Relaxed crystal structures

FeB2O4 (Pc), relaxed in r2SCAN+U:
{"group": "Pn", "cell": {"a": 4.401, "b": 4.514, "c": 6.063, "beta": 90.54}, "sites": [["Fe", "2a", 0.985, 0.788, 0.622], ["B", "2a", 0.0131, 0.7977, 0.1286], ["B", "2a", 0.5104, 0.698, 0.8797], ["O", "2a", 0.3418, 0.7781, 0.079], ["O", "2a", 0.8391, 0.7241, 0.9303], ["O", "2a", 0.4402, 0.8847, 0.6862], ["O", "2a", 0.9378, 0.6135, 0.3226]]}

FeB2O4 (C2), relaxed in r2SCAN+U:
{"group": "I2", "cell": {"a": 4.311, "b": 6.519, "c": 4.26, "beta": 91.18}, "sites": [["Fe", "2a", 0, 0.045, 0], ["B", "2a", 0, 0.5205, 0], ["B", "2b", 0.5, 0.2724, 0], ["O", "4c", 0.6426, 0.1457, 0.2521], ["O", "4c", 0.2476, 0.8939, 0.3557]]}

FeB2O4 (C2221), relaxed in r2SCAN+U:
{"group": "C222_1", "cell": {"a": 6.421, "b": 6.132, "c": 6.108}, "sites": [["Fe", "4a", 0.7196, 0, 0], ["B", "4a", 0.3017, 0, 0], ["B", "4b", 0, 0.8111, 0.25], ["O", "8c", 0.181, 0.9511, 0.196], ["O", "8c", 0.447, 0.1857, 0.0526]]}
